Relaxed point defects in Mg2SiNiIr2 (Cmcm)

Each is one defect in a periodic cell, named by the atoms that it adds and removes. Nearby atoms may have rearranged, and its site needn't be the most stable one. Unless it was free, the lattice is the bulk crystal's, which may come from another functional.

One Mg vacancy (Ir32Mg31Ni16Si16), relaxed in r2SCAN:
95
Lattice="0 8.6799 -7.3876 10.8464 0 7.3876 21.6928 -17.3597 14.7751" pbc="T T T"
Si 2.694 4.328 -3.679
Si 5.428 8.677 -3.689
Mg 5.423 5.807 -3.209
Ir 4.107 3.657 -1.834
Ir 6.74 3.658 -1.849
Mg 2.612 1.506 -0.452
Mg 8.134 1.47 -0.486
Si 5.427 0 0.003
Si 8.159 4.328 -0.014
Mg 5.422 2.863 0.486
Mg 10.846 2.873 0.471
Ni 5.417 -1.519 1.849
Ir 4.03 0.691 1.847
Ni 8.126 2.823 1.849
Ir 9.538 5.016 1.847
Ir 12.155 5.016 1.847
Ni 10.846 -1.491 1.851
Ir 6.825 0.681 1.853
Ir 9.45 0.693 1.852
Ir 12.243 0.693 1.852
Mg 8.148 -1.465 3.218
Mg 13.545 -1.465 3.218
Mg 10.846 2.868 3.205
Si 8.137 -4.331 3.688
Si 13.556 -4.331 3.688
Si 10.846 0.02 3.713
Si 16.265 -0.003 3.699
Mg 10.846 -2.879 4.174
Mg 16.269 -2.873 4.179
Mg 8.128 1.472 4.198
Mg 13.564 1.472 4.198
Ir 9.547 -5.027 5.504
Ir 12.145 -5.027 5.504
Ir 14.953 -5.021 5.539
Ni 8.143 -2.819 5.541
Ni 13.549 -2.819 5.541
Ir 17.668 -0.682 5.543
Ni 16.269 1.517 5.543
Ir 17.586 -5.023 5.554
Ni 18.983 -2.823 5.551
Ir 9.452 -0.671 5.565
Ir 12.241 -0.671 5.565
Ir 14.866 -0.676 5.552
Ni 10.846 1.539 5.555
Mg 13.559 -7.21 6.901
Mg 19.081 -7.174 6.936
Mg 10.846 -2.853 6.897
Mg 16.268 -2.871 6.903
Si 10.846 -8.663 7.378
Si 16.266 -8.68 7.391
Si 21.693 -8.612 7.415
Si 13.533 -4.352 7.373
Si 19.008 -4.345 7.399
Mg 16.271 -5.816 7.873
Mg 13.574 -1.488 7.877
Mg 18.981 -1.469 7.879
Ni 16.276 -10.199 9.237
Ni 21.693 -10.218 9.244
Ir 14.868 -7.999 9.24
Ir 17.663 -7.989 9.235
Ni 13.567 -5.857 9.237
Ir 14.947 -3.663 9.235
Ir 17.572 -3.666 9.231
Ir 20.369 -3.609 9.241
Ir 23.017 -3.609 9.241
Ir 20.265 -8.076 9.262
Ir 23.12 -8.076 9.262
Ni 18.964 -5.855 9.251
Ni 24.421 -5.855 9.251
Mg 21.693 -5.846 10.141
Mg 18.965 -10.17 10.605
Mg 24.42 -10.17 10.605
Mg 16.262 -5.812 10.603
Si 18.998 -13.032 11.096
Si 21.693 -8.673 11.093
Mg 21.693 -11.542 11.581
Mg 19.007 -7.199 11.567
Mg 24.379 -7.199 11.567
Ir 20.396 -13.698 12.934
Ir 22.989 -13.698 12.934
Ni 24.403 -11.503 12.939
Ir 20.293 -9.367 12.932
Ir 23.092 -9.367 12.932
Ir 25.718 -9.362 12.93
Ir 28.52 -9.356 12.94
Ni 21.693 -7.152 12.891
Ni 27.116 -7.163 12.93
Mg 21.693 -11.61 14.318
Mg 27.118 -11.551 14.291
Si 24.377 -13.024 14.786
Mg 29.811 -10.167 15.264
Mg 24.405 -10.149 15.267
Ir 25.814 -12.346 16.619
Ir 28.438 -12.343 16.622
Mg 27.124 -14.492 17.99
